Relaxed structures from a DFT study of Sn on Si's site at the Si core of the basal 30° Shockley partial in SiC (P63mc)

They can include metastable forms and reference structures, such as a clean host or a free molecule. Learned potentials proposed many of the starting structures, and made any amorphous part.

The defect in the dipole's cell (C448Si447Sn, charge -2), relaxed in r2SCAN:
896
Lattice="19.1785 -20.1684 -0.681 18.2296 20.1684 0.7312 0 0 12.3107" pbc="T T T"
Si 11.865 0.266 0.044
Si 20.807 -2.203 0.137
C 15.39 -0.33 0.088
C 17.275 -17.957 0.188
Si 20.838 -17.332 0.191
C 20.892 -15.441 0.25
C 20.891 -5.357 0.245
Si 19.1 -4.731 0.232
C 19.043 -2.837 0.162
C 24.394 -2.841 0.192
Si 15.487 -2.219 0.195
Si 26.163 -2.185 0.2
C 15.557 -15.433 0.287
Si 19.118 -14.812 0.262
C 19.147 -12.913 0.299
C 24.506 -12.926 0.321
Si 15.592 -12.29 0.331
Si 20.93 -12.293 0.299
C 15.595 -10.402 0.328
C 20.933 -10.399 0.306
Si 17.371 -9.774 0.306
Si 22.714 -9.766 0.327
C 17.361 -7.879 0.286
C 22.704 -7.865 0.319
Si 15.582 -7.261 0.3
Si 20.916 -7.248 0.286
C 15.56 -5.376 0.273
Si 13.78 -4.755 0.312
Si 24.455 -4.72 0.283
C 13.739 -2.863 0.277
Si 10.247 -2.315 0.335
C 13.811 -12.901 0.37
C 10.258 -10.387 0.429
C 26.289 -10.404 0.386
Si 12.039 -9.772 0.378
C 12.033 -7.89 0.357
Si 10.253 -7.284 0.417
Si 26.283 -7.215 0.393
C 10.248 -5.412 0.421
C 26.275 -5.303 0.361
Si 28.071 -9.77 0.452
C 28.066 -7.858 0.476
Si 8.478 -4.783 0.494
Si 29.899 -4.712 0.549
C 8.485 -2.906 0.532
C 31.677 -5.358 0.596
C 29.952 -2.824 0.616
Si 4.998 -2.219 0.646
Si 8.663 0.251 0.588
C 3.22 -2.846 0.661
Si 31.767 -2.197 0.693
C 5.075 -0.328 0.742
C 31.927 -0.305 0.848
Si 3.327 0.317 0.77
Si 35.432 0.325 0.834
Si 30.205 0.334 0.915
C 3.428 2.203 0.868
Si 7.049 2.788 0.932
C 8.848 2.116 0.984
C 30.207 2.238 1.019
Si 33.747 2.846 0.959
C 7.092 4.686 0.996
Si 5.304 5.336 0.966
Si 7.114 7.858 1.046
Si 10.696 5.296 1.122
Si 32.025 5.374 1.071
C 10.692 7.212 1.128
Si 28.494 3.004 1.15
C 28.499 4.854 1.174
Si 26.712 5.429 1.244
C 26.711 7.306 1.235
Si 12.472 7.852 1.208
Si 28.493 7.908 1.177
C 12.466 9.752 1.216
Si 24.927 10.402 1.228
C 24.928 12.282 1.222
Si 12.474 12.919 1.247
C 24.999 2.247 1.312
Si 12.52 2.786 1.35
C 12.497 4.684 1.258
C 23.179 4.753 1.324
Si 16.075 5.348 1.327
Si 21.402 5.372 1.345
C 16.053 7.245 1.284
C 21.383 7.264 1.311
Si 17.828 7.875 1.305
Si 23.153 7.901 1.287
C 17.819 9.764 1.292
C 23.149 9.779 1.267
Si 14.249 10.388 1.261
Si 19.597 10.399 1.292
C 14.255 12.287 1.279
C 19.604 12.291 1.297
Si 17.828 12.915 1.306
Si 23.158 12.91 1.268
C 17.854 14.803 1.336
C 23.174 14.791 1.298
Si 16.083 15.438 1.336
Si 21.41 15.432 1.333
C 14.337 2.19 1.419
C 19.7 2.215 1.429
Si 17.913 2.837 1.426
Si 23.221 2.863 1.372
C 17.863 4.726 1.359
C 16.136 17.331 1.397
Si 17.926 17.966 1.413
C 23.305 -0.305 1.543
Si 19.796 0.319 1.539
Si 25.032 0.339 1.457
C 18.01 19.858 1.49
C 18.05 -0.323 1.577
Si 14.447 0.299 1.6
C 19.935 -17.959 1.716
Si 18.171 -17.328 1.736
C 16.389 -2.847 1.735
C 21.714 -2.829 1.702
Si 18.143 -2.211 1.69
Si 23.483 -2.192 1.696
C 12.66 -0.351 1.693
C 18.221 -15.438 1.794
Si 16.453 -14.808 1.826
Si 21.796 -14.818 1.799
C 21.825 -12.916 1.836
Si 18.258 -12.293 1.841
C 18.262 -10.401 1.843
Si 20.04 -9.771 1.842
C 14.694 -7.88 1.848
C 20.029 -7.873 1.827
Si 18.246 -7.255 1.819
C 18.222 -5.366 1.783
C 23.573 -5.347 1.828
Si 16.438 -4.74 1.795
Si 21.774 -4.724 1.78
C 27.194 -2.726 1.82
Si 12.826 -2.233 1.807
C 16.478 -12.912 1.861
Si 12.932 -12.273 1.919
Si 23.61 -12.297 1.857
C 12.93 -10.394 1.909
C 23.611 -10.397 1.872
Si 14.705 -9.771 1.87
Si 25.394 -9.763 1.916
C 25.386 -7.851 1.922
Si 12.913 -7.265 1.884
Si 23.593 -7.239 1.866
C 12.893 -5.379 1.868
Si 11.112 -4.757 1.943
Si 27.186 -4.66 1.907
C 11.065 -2.831 1.949
Si 9.365 -9.772 1.976
C 9.361 -7.897 1.961
Si 7.589 -7.274 2.021
Si 28.964 -7.228 2.034
C 7.597 -5.4 2.043
C 28.972 -5.325 2.053
Si 5.837 -4.748 2.102
Si 7.663 -2.256 2.114
Si 29.051 -2.164 2.142
Si 32.585 -4.726 2.16
C 5.876 -2.857 2.159
C 32.64 -2.831 2.23
Si 2.349 -2.205 2.211
C 7.826 -0.367 2.191
Si 34.44 -2.2 2.265
C 2.424 -0.314 2.287
Si 0.672 0.323 2.311
Si 6.024 0.291 2.27
C 34.539 -0.308 2.367
Si 32.788 0.332 2.408
Si 27.627 0.548 2.418
C 6.127 2.176 2.439
Si 4.344 2.821 2.425
C 29.283 -0.294 2.45
C 32.852 2.22 2.495
C 4.398 4.714 2.488
Si 9.779 2.728 2.613
Si 31.1 2.861 2.564
C 9.792 4.647 2.625
C 31.13 4.752 2.616
Si 8 5.309 2.56
C 8.011 7.222 2.59
C 27.62 2.377 2.709
Si 29.38 5.429 2.702
C 29.384 7.305 2.71
Si 9.793 7.848 2.656
C 9.788 9.755 2.68
Si 11.569 10.391 2.745
Si 25.85 2.918 2.826
C 25.827 4.792 2.799
Si 13.393 5.328 2.799
Si 24.054 5.397 2.846
C 13.376 7.23 2.762
C 24.044 7.283 2.822
Si 15.154 7.865 2.811
Si 20.493 7.884 2.847
Si 25.82 7.906 2.78
C 15.145 9.757 2.806
C 20.486 9.77 2.829
C 25.815 9.78 2.76
Si 16.926 10.393 2.828
Si 22.262 10.404 2.81
C 11.569 12.298 2.771
C 16.933 12.289 2.84
C 22.267 12.291 2.81
Si 15.154 12.914 2.828
Si 20.495 12.916 2.837
C 11.605 2.136 2.891
C 22.35 2.229 2.932
Si 15.234 2.824 2.947
C 15.189 4.713 2.867
C 20.524 4.736 2.895
Si 18.743 5.36 2.891
C 18.721 7.254 2.851
C 15.181 14.804 2.86
C 20.517 14.8 2.867
Si 18.75 15.436 2.884
C 18.797 17.328 2.941
C 26.035 -0.255 3.01
C 17.033 2.206 2.974
Si 20.572 2.847 2.953
C 15.398 -0.334 3.132
C 20.683 -0.313 3.101
Si 17.142 0.31 3.09
Si 22.426 0.332 3.057
C 19.042 -2.836 3.244
Si 20.804 -2.201 3.22
C 17.276 -17.956 3.266
Si 20.84 -17.332 3.266
C 20.893 -15.441 3.327
Si 19.119 -14.812 3.339
C 15.561 -5.376 3.348
C 20.89 -5.357 3.326
Si 19.1 -4.731 3.312
C 13.74 -2.867 3.333
C 24.438 -2.793 3.267
Si 15.487 -2.222 3.26
Si 26.227 -2.125 3.289
Si 11.788 0.256 3.293
C 15.559 -15.432 3.364
C 13.813 -12.902 3.447
C 19.148 -12.913 3.376
C 24.504 -12.923 3.399
Si 15.593 -12.29 3.407
Si 20.931 -12.293 3.376
C 15.595 -10.402 3.403
C 20.933 -10.399 3.384
Si 17.371 -9.774 3.383
Si 22.714 -9.767 3.406
C 12.033 -7.891 3.434
C 17.361 -7.879 3.363
C 22.703 -7.867 3.4
Si 15.582 -7.262 3.378
Si 20.916 -7.248 3.366
C 26.279 -5.303 3.439
Si 13.781 -4.757 3.385
Si 24.474 -4.696 3.359
C 10.257 -10.386 3.507
C 26.289 -10.404 3.465
Si 12.039 -9.773 3.454
Si 28.071 -9.77 3.53
Si 10.252 -7.285 3.485
Si 26.283 -7.215 3.471
C 10.247 -5.415 3.491
C 28.065 -7.858 3.555
Si 8.475 -4.789 3.582
Si 29.893 -4.702 3.626
C 8.473 -2.917 3.643
Si 10.227 -2.314 3.596
C 31.672 -5.354 3.674
C 3.221 -2.845 3.732
C 29.935 -2.806 3.693
Si 5 -2.218 3.715
Si 31.753 -2.187 3.772
C 5.084 -0.327 3.785
Si 3.331 0.316 3.828
Si 8.591 0.265 3.836
C 31.87 -0.295 3.931
Si 35.436 0.325 3.913
C 3.431 2.203 3.943
Si 30.114 0.354 4.004
Si 7.035 2.804 4.018
Si 33.748 2.848 4.037
Si 5.301 5.34 4.044
C 8.813 2.14 4.08
C 30.208 2.241 4.107
C 7.085 4.697 4.075
Si 32.027 5.373 4.148
Si 7.113 7.858 4.124
C 10.216 -0.506 4.157
Si 28.48 2.934 4.233
C 28.489 4.808 4.247
Si 10.697 5.297 4.197
C 10.693 7.212 4.204
C 12.502 4.689 4.329
Si 26.716 5.415 4.321
C 26.712 7.296 4.312
Si 12.473 7.851 4.285
Si 28.492 7.91 4.255
C 12.466 9.752 4.294
C 23.15 9.777 4.343
Si 14.249 10.389 4.338
Si 24.927 10.402 4.305
C 24.929 12.283 4.299
Si 12.472 12.921 4.324
Si 23.158 12.911 4.343
C 24.993 2.261 4.393
Si 12.533 2.796 4.421
Si 23.221 2.866 4.449
C 17.862 4.725 4.437
C 23.18 4.754 4.401
Si 16.073 5.347 4.405
Si 21.404 5.372 4.421
C 16.052 7.244 4.362
C 21.384 7.264 4.388
Si 17.827 7.875 4.383
Si 23.155 7.897 4.363
C 17.818 9.764 4.369
Si 19.597 10.399 4.369
C 14.253 12.289 4.357
C 19.603 12.291 4.375
Si 17.828 12.915 4.384
C 17.855 14.802 4.415
C 23.174 14.792 4.371
Si 16.084 15.437 4.414
Si 21.41 15.432 4.409
Si 25.1 0.368 4.513
C 14.353 2.191 4.491
C 19.698 2.215 4.507
Si 17.91 2.835 4.505
C 16.138 17.33 4.475
Si 17.927 17.966 4.491
C 23.351 -0.291 4.595
Si 19.786 0.319 4.619
C 18.013 19.858 4.571
C 12.844 -0.368 4.749
C 18.032 -0.321 4.658
Si 14.531 0.298 4.662
C 19.939 -17.959 4.793
Si 18.174 -17.328 4.813
C 16.378 -2.843 4.814
C 21.727 -2.822 4.776
Si 18.137 -2.21 4.768
Si 23.499 -2.176 4.768
C 18.222 -15.438 4.872
Si 16.454 -14.807 4.903
Si 21.793 -14.814 4.877
C 16.478 -12.91 4.939
C 21.823 -12.913 4.914
Si 18.259 -12.292 4.919
Si 23.61 -12.297 4.936
C 18.261 -10.401 4.921
Si 14.71 -9.777 4.947
Si 20.04 -9.77 4.92
C 14.705 -7.893 4.925
C 20.028 -7.873 4.906
Si 18.244 -7.254 4.897
Si 23.596 -7.233 4.94
C 12.926 -5.418 4.945
C 18.219 -5.365 4.862
C 23.579 -5.337 4.898
Si 16.433 -4.738 4.873
Si 21.78 -4.719 4.856
C 27.194 -2.733 4.903
Si 12.87 -2.26 4.881
Si 12.931 -12.274 4.994
C 12.93 -10.394 4.986
C 23.612 -10.397 4.951
Si 25.394 -9.762 4.994
C 9.364 -7.888 5.04
C 25.387 -7.848 5
Si 12.93 -7.285 4.961
Si 11.152 -4.836 5.017
Si 27.187 -4.66 4.985
C 11.165 -3.008 5.019
Si 9.366 -9.768 5.054
Si 7.587 -7.276 5.1
Si 28.964 -7.227 5.111
C 7.589 -5.404 5.123
C 28.972 -5.324 5.13
Si 5.827 -4.754 5.181
Si 32.585 -4.725 5.234
C 5.843 -2.87 5.238
Si 7.6 -2.248 5.195
Si 29.023 -2.147 5.222
C 32.64 -2.831 5.3
Si 2.357 -2.206 5.288
Si 34.439 -2.199 5.339
C 7.614 -0.358 5.29
C 2.444 -0.314 5.364
C 34.535 -0.307 5.436
Si 0.683 0.322 5.387
Si 5.928 0.307 5.362
C 29.161 -0.262 5.512
Si 32.783 0.334 5.467
C 6.103 2.189 5.519
Si 4.334 2.832 5.504
C 32.854 2.222 5.57
Si 31.104 2.865 5.638
C 4.392 4.721 5.566
Si 8.002 5.309 5.637
Si 9.796 2.742 5.682
C 9.798 4.654 5.702
C 31.132 4.755 5.692
C 8.011 7.222 5.668
Si 9.794 7.847 5.734
C 27.59 2.373 5.781
Si 29.378 5.422 5.765
C 13.375 7.228 5.841
C 29.383 7.301 5.781
C 9.788 9.754 5.758
C 25.817 9.78 5.837
Si 11.569 10.391 5.823
C 11.569 12.298 5.848
C 10.242 -0.515 5.895
Si 25.837 2.929 5.903
C 15.187 4.713 5.947
C 25.822 4.799 5.88
Si 13.39 5.325 5.88
Si 24.052 5.399 5.925
C 18.722 7.254 5.928
C 24.043 7.284 5.901
Si 15.153 7.864 5.889
Si 20.494 7.884 5.925
Si 25.821 7.904 5.856
C 15.144 9.757 5.883
C 20.487 9.77 5.907
Si 16.925 10.393 5.905
Si 22.263 10.403 5.887
C 16.932 12.289 5.917
C 22.268 12.291 5.887
Si 15.153 12.914 5.906
Si 20.496 12.916 5.914
C 15.18 14.804 5.937
C 20.519 14.801 5.944
C 11.636 2.155 5.95
C 22.354 2.23 6.009
Si 15.23 2.823 6.028
Si 20.573 2.847 6.03
C 20.526 4.736 5.972
Si 18.744 5.36 5.968
Si 18.752 15.437 5.962
C 18.802 17.329 6.019
C 25.943 -0.285 6.057
Si 22.448 0.335 6.119
Si 27.589 0.554 6.149
C 17.029 2.206 6.055
C 15.388 -0.33 6.242
C 20.698 -0.311 6.169
Si 11.864 0.267 6.199
Si 17.135 0.311 6.187
C 17.277 -17.955 6.341
Si 20.839 -17.332 6.347
C 19.046 -2.835 6.318
C 24.428 -2.801 6.347
Si 20.811 -2.2 6.293
C 15.559 -15.431 6.44
C 20.892 -15.441 6.405
Si 19.119 -14.811 6.417
C 17.361 -7.879 6.442
Si 20.917 -7.246 6.442
C 15.56 -5.376 6.429
C 20.893 -5.354 6.401
Si 19.102 -4.73 6.388
Si 24.471 -4.697 6.438
C 13.738 -2.863 6.432
Si 15.486 -2.219 6.351
Si 26.206 -2.138 6.359
C 13.813 -12.9 6.523
C 19.148 -12.913 6.454
C 24.506 -12.926 6.476
Si 15.593 -12.289 6.486
Si 20.931 -12.293 6.454
C 15.595 -10.402 6.483
C 20.934 -10.398 6.462
C 26.289 -10.403 6.542
Si 12.039 -9.772 6.533
Si 17.371 -9.773 6.461
Si 22.715 -9.765 6.482
C 12.033 -7.89 6.512
C 22.705 -7.862 6.475
Si 15.582 -7.261 6.455
Si 26.284 -7.213 6.549
C 26.279 -5.3 6.518
Si 13.779 -4.755 6.468
Si 10.247 -2.315 6.49
C 10.257 -10.386 6.583
Si 28.071 -9.77 6.607
C 28.065 -7.858 6.631
Si 10.252 -7.283 6.572
C 10.248 -5.412 6.576
Si 8.478 -4.783 6.649
C 31.674 -5.353 6.75
Si 29.896 -4.701 6.697
C 8.485 -2.906 6.687
Si 8.663 0.251 6.743
C 3.221 -2.846 6.816
C 29.942 -2.803 6.756
Si 4.998 -2.218 6.801
Si 31.759 -2.191 6.841
C 5.076 -0.328 6.897
Si 3.328 0.317 6.926
C 31.887 -0.298 6.986
Si 35.435 0.326 6.984
C 3.429 2.203 7.024
Si 30.15 0.349 7.059
C 8.848 2.116 7.139
Si 7.049 2.787 7.087
Si 33.749 2.849 7.111
Si 5.305 5.336 7.121
C 30.205 2.245 7.177
C 7.092 4.686 7.152
Si 32.028 5.376 7.224
Si 7.114 7.859 7.201
Si 28.486 2.976 7.297
C 28.494 4.832 7.318
Si 10.696 5.296 7.278
C 10.692 7.212 7.283
Si 28.493 7.91 7.328
C 12.497 4.684 7.413
Si 26.714 5.42 7.399
C 16.052 7.245 7.439
C 26.711 7.299 7.39
Si 12.472 7.852 7.363
Si 23.155 7.897 7.441
C 12.466 9.752 7.371
C 17.818 9.764 7.447
C 23.15 9.776 7.421
Si 14.249 10.389 7.416
Si 19.597 10.399 7.446
Si 24.927 10.401 7.383
C 14.253 12.289 7.435
C 24.928 12.281 7.377
Si 12.472 12.922 7.402
Si 23.158 12.91 7.423
C 24.994 2.253 7.475
Si 12.519 2.786 7.505
Si 23.22 2.865 7.529
C 17.862 4.726 7.513
C 23.181 4.753 7.48
Si 16.075 5.349 7.482
Si 21.403 5.372 7.499
C 21.384 7.264 7.466
Si 17.827 7.875 7.46
C 19.604 12.291 7.452
Si 17.828 12.915 7.461
C 17.854 14.802 7.491
C 23.174 14.791 7.453
Si 16.084 15.438 7.49
Si 21.41 15.432 7.489
C 16.138 17.331 7.549
Si 25.069 0.353 7.601
C 14.337 2.19 7.574
C 19.698 2.216 7.582
Si 17.912 2.837 7.581
Si 17.927 17.966 7.567
C 18.012 19.858 7.643
C 18.047 -0.322 7.729
C 23.334 -0.297 7.686
Si 19.792 0.32 7.689
Si 18.143 -2.211 7.844
C 12.659 -0.351 7.848
Si 14.446 0.299 7.755
C 19.936 -17.959 7.871
Si 18.172 -17.328 7.89
C 18.221 -15.438 7.949
C 18.222 -5.366 7.938
Si 16.438 -4.74 7.95
Si 21.779 -4.719 7.935
C 16.388 -2.847 7.889
C 21.725 -2.823 7.855
Si 23.496 -2.181 7.851
Si 16.453 -14.808 7.981
Si 21.796 -14.818 7.954
C 16.478 -12.912 8.017
C 21.825 -12.916 7.992
Si 18.258 -12.292 7.997
Si 23.61 -12.297 8.012
C 18.262 -10.401 7.999
C 23.612 -10.397 8.027
Si 14.706 -9.77 8.025
Si 20.04 -9.77 7.997
C 14.694 -7.879 8.003
C 20.029 -7.873 7.982
Si 12.913 -7.265 8.039
Si 18.246 -7.255 7.974
Si 23.596 -7.232 8.019
C 12.892 -5.379 8.023
C 23.579 -5.335 7.979
C 27.207 -2.721 7.978
Si 12.825 -2.233 7.963
Si 12.933 -12.27 8.071
C 12.931 -10.392 8.064
Si 9.366 -9.772 8.131
Si 25.394 -9.762 8.072
C 9.362 -7.896 8.117
C 25.387 -7.848 8.077
Si 11.112 -4.756 8.098
Si 27.191 -4.655 8.062
C 11.065 -2.831 8.105
Si 7.589 -7.274 8.176
Si 28.965 -7.227 8.187
C 7.597 -5.4 8.198
C 28.975 -5.324 8.204
Si 5.837 -4.748 8.258
Si 32.585 -4.725 8.311
C 5.876 -2.857 8.314
Si 7.663 -2.256 8.269
Si 29.058 -2.161 8.298
C 7.826 -0.367 8.346
C 32.641 -2.83 8.375
Si 2.349 -2.205 8.366
Si 34.441 -2.199 8.414
C 2.424 -0.314 8.442
Si 6.024 0.291 8.426
C 34.54 -0.307 8.508
Si 0.672 0.323 8.465
Si 32.79 0.335 8.541
Si 27.64 0.554 8.514
C 29.284 -0.293 8.605
C 6.127 2.176 8.594
C 32.854 2.223 8.644
Si 4.344 2.821 8.58
C 4.398 4.714 8.643
Si 31.103 2.868 8.715
Si 8 5.309 8.716
C 8.011 7.222 8.745
Si 9.779 2.728 8.769
C 9.792 4.647 8.781
C 31.132 4.758 8.767
Si 29.383 5.436 8.841
Si 9.793 7.848 8.812
C 9.788 9.755 8.836
C 27.621 2.376 8.863
C 13.376 7.23 8.917
C 29.385 7.31 8.856
Si 25.82 7.907 8.934
C 25.815 9.78 8.914
Si 11.57 10.391 8.9
C 11.57 12.298 8.926
C 11.605 2.136 9.046
Si 25.85 2.917 8.985
C 15.189 4.713 9.022
C 20.523 4.736 9.049
C 25.827 4.792 8.958
Si 13.393 5.328 8.954
Si 18.742 5.36 9.045
Si 24.054 5.397 9.003
C 18.72 7.255 9.006
C 24.044 7.283 8.979
Si 15.154 7.865 8.966
Si 20.493 7.884 9.002
C 15.145 9.757 8.961
C 20.486 9.77 8.984
Si 16.926 10.393 8.983
Si 22.262 10.404 8.964
C 16.933 12.289 8.995
C 22.267 12.291 8.964
Si 15.154 12.914 8.983
Si 20.495 12.916 8.992
C 15.181 14.804 9.014
C 20.517 14.8 9.022
Si 18.75 15.436 9.039
C 17.033 2.206 9.129
C 22.346 2.231 9.086
Si 15.234 2.824 9.103
Si 20.569 2.848 9.107
C 18.797 17.328 9.096
C 20.677 -0.313 9.243
C 26.045 -0.246 9.16
Si 17.142 0.31 9.244
Si 22.418 0.335 9.195
C 15.398 -0.335 9.287
C 17.276 -17.956 9.419
Si 20.839 -17.333 9.422
C 19.041 -2.836 9.397
C 24.444 -2.788 9.426
Si 15.487 -2.222 9.415
Si 20.804 -2.201 9.371
Si 26.236 -2.118 9.445
Si 11.788 0.256 9.448
C 15.558 -15.432 9.518
C 20.892 -15.441 9.482
Si 19.119 -14.812 9.494
C 19.147 -12.913 9.532
Si 20.93 -12.293 9.531
C 20.933 -10.399 9.539
Si 17.371 -9.774 9.538
C 17.361 -7.879 9.518
Si 15.582 -7.261 9.533
Si 20.916 -7.248 9.519
C 15.561 -5.376 9.503
C 20.891 -5.357 9.478
Si 13.781 -4.757 9.54
Si 19.1 -4.731 9.466
Si 24.476 -4.692 9.516
C 13.739 -2.867 9.489
C 13.812 -12.9 9.601
C 24.504 -12.923 9.554
Si 15.592 -12.289 9.562
C 15.595 -10.402 9.558
C 26.289 -10.404 9.619
Si 12.039 -9.772 9.609
Si 22.714 -9.767 9.559
C 12.033 -7.89 9.589
C 22.703 -7.866 9.551
Si 10.252 -7.285 9.641
Si 26.284 -7.213 9.626
C 10.247 -5.415 9.646
C 26.282 -5.299 9.593
C 10.258 -10.385 9.662
Si 28.071 -9.77 9.684
C 28.066 -7.857 9.709
Si 8.475 -4.789 9.738
C 31.678 -5.359 9.828
Si 29.9 -4.713 9.774
C 8.473 -2.917 9.798
C 29.953 -2.826 9.832
Si 10.227 -2.314 9.751
C 3.221 -2.845 9.888
Si 4.999 -2.218 9.87
Si 31.765 -2.188 9.92
C 5.084 -0.327 9.941
Si 3.33 0.316 9.983
Si 8.591 0.265 9.991
C 31.909 -0.296 10.063
Si 35.434 0.325 10.063
Si 30.169 0.352 10.126
C 3.431 2.203 10.098
C 8.813 2.14 10.236
Si 7.035 2.804 10.174
Si 33.748 2.848 10.19
C 7.085 4.697 10.231
Si 5.301 5.34 10.199
C 10.216 -0.506 10.313
C 30.213 2.246 10.256
Si 32.026 5.375 10.302
Si 7.113 7.859 10.279
Si 28.495 2.977 10.363
C 28.5 4.842 10.383
Si 10.697 5.297 10.352
C 10.693 7.212 10.359
Si 12.473 7.851 10.44
Si 28.493 7.911 10.407
C 12.466 9.752 10.449
C 12.502 4.689 10.484
Si 26.717 5.426 10.474
C 16.052 7.244 10.517
C 21.383 7.266 10.543
C 26.712 7.304 10.466
Si 17.827 7.875 10.538
Si 23.152 7.901 10.517
C 17.818 9.764 10.524
C 23.149 9.779 10.498
Si 14.25 10.388 10.494
Si 19.597 10.399 10.524
Si 24.927 10.403 10.46
C 14.255 12.287 10.512
C 19.604 12.291 10.53
C 24.929 12.283 10.454
Si 12.475 12.919 10.479
Si 17.828 12.915 10.539
Si 23.158 12.911 10.498
C 23.174 14.792 10.526
Si 25.049 0.355 10.649
C 14.354 2.191 10.646
C 24.988 2.257 10.551
Si 12.533 2.796 10.576
Si 23.216 2.867 10.604
C 17.861 4.725 10.592
C 23.177 4.756 10.557
Si 16.073 5.347 10.561
Si 21.401 5.373 10.575
C 17.854 14.802 10.57
Si 16.083 15.438 10.568
Si 21.41 15.433 10.564
C 16.137 17.331 10.628
Si 17.927 17.966 10.645
C 23.309 -0.295 10.729
C 19.697 2.215 10.662
Si 17.91 2.835 10.66
C 18.011 19.858 10.723
C 18.032 -0.321 10.811
Si 14.532 0.298 10.817
Si 19.785 0.319 10.77
C 19.938 -17.96 10.948
C 21.719 -2.827 10.927
Si 18.136 -2.21 10.922
Si 23.487 -2.182 10.921
C 12.844 -0.368 10.905
Si 18.172 -17.33 10.968
C 18.221 -15.439 11.027
Si 21.792 -14.814 11.033
C 18.219 -5.365 11.016
C 23.575 -5.346 11.048
Si 16.433 -4.738 11.028
Si 21.777 -4.722 11.01
C 16.378 -2.844 10.969
Si 12.871 -2.26 11.037
Si 16.452 -14.809 11.059
C 16.477 -12.911 11.095
C 21.823 -12.914 11.07
Si 18.258 -12.293 11.074
Si 23.61 -12.297 11.091
C 12.931 -10.393 11.142
C 18.261 -10.401 11.076
C 23.611 -10.397 11.105
Si 14.71 -9.777 11.103
Si 20.04 -9.771 11.075
Si 25.394 -9.762 11.149
C 14.705 -7.892 11.081
C 20.028 -7.873 11.06
Si 12.93 -7.285 11.117
Si 18.245 -7.255 11.052
Si 23.594 -7.238 11.092
C 12.926 -5.418 11.1
Si 27.191 -4.66 11.141
C 27.207 -2.728 11.063
Si 12.932 -12.272 11.15
Si 9.367 -9.768 11.209
C 9.364 -7.888 11.195
C 25.387 -7.85 11.153
Si 11.152 -4.836 11.173
C 11.165 -3.008 11.174
Si 7.588 -7.276 11.255
Si 28.965 -7.229 11.266
C 7.589 -5.404 11.279
C 28.976 -5.326 11.284
Si 5.827 -4.754 11.336
Si 32.585 -4.727 11.39
C 5.843 -2.87 11.394
Si 2.356 -2.206 11.444
Si 7.6 -2.248 11.351
Si 29.074 -2.187 11.369
C 7.614 -0.358 11.445
C 32.642 -2.832 11.455
Si 34.441 -2.199 11.494
C 2.442 -0.314 11.519
Si 0.68 0.322 11.543
Si 5.928 0.307 11.517
C 29.387 -0.353 11.634
C 34.543 -0.308 11.59
Si 32.796 0.332 11.62
C 6.103 2.189 11.675
C 32.856 2.22 11.725
Si 4.334 2.832 11.66
C 4.392 4.721 11.721
Si 9.797 2.742 11.837
Si 31.105 2.865 11.791
C 31.131 4.755 11.847
Si 8.002 5.309 11.792
C 8.012 7.222 11.824
C 27.596 2.557 11.915
C 9.798 4.654 11.858
Si 29.381 5.431 11.918
C 29.383 7.307 11.936
Si 9.794 7.847 11.889
C 9.788 9.754 11.913
Si 25.823 2.969 12.05
C 25.806 4.829 12.034
Si 13.391 5.325 12.035
C 13.375 7.228 11.996
Si 15.153 7.864 12.045
Si 25.818 7.909 12.011
C 15.145 9.756 12.039
C 25.816 9.783 11.992
Si 11.57 10.39 11.978
Si 22.263 10.404 12.042
C 11.57 12.297 12.003
C 22.268 12.292 12.042
C 10.242 -0.514 12.051
C 11.636 2.155 12.105
C 15.188 4.712 12.103
C 20.525 4.736 12.127
Si 18.744 5.36 12.123
Si 24.042 5.414 12.08
C 18.721 7.254 12.084
C 24.037 7.295 12.056
Si 20.494 7.884 12.08
C 20.486 9.77 12.062
Si 16.926 10.393 12.061
C 16.933 12.288 12.073
Si 15.154 12.914 12.061
Si 20.496 12.916 12.069
C 15.181 14.804 12.092
C 20.519 14.801 12.1
Si 18.751 15.437 12.117
C 25.736 -0.391 12.204
Sn 27.588 0.505 12.203
C 17.03 2.206 12.211
C 22.351 2.228 12.165
Si 15.231 2.823 12.183
Si 20.572 2.847 12.186
C 18.8 17.329 12.174
C 20.69 -0.315 12.324
Si 17.138 0.311 12.343
Si 22.436 0.332 12.272
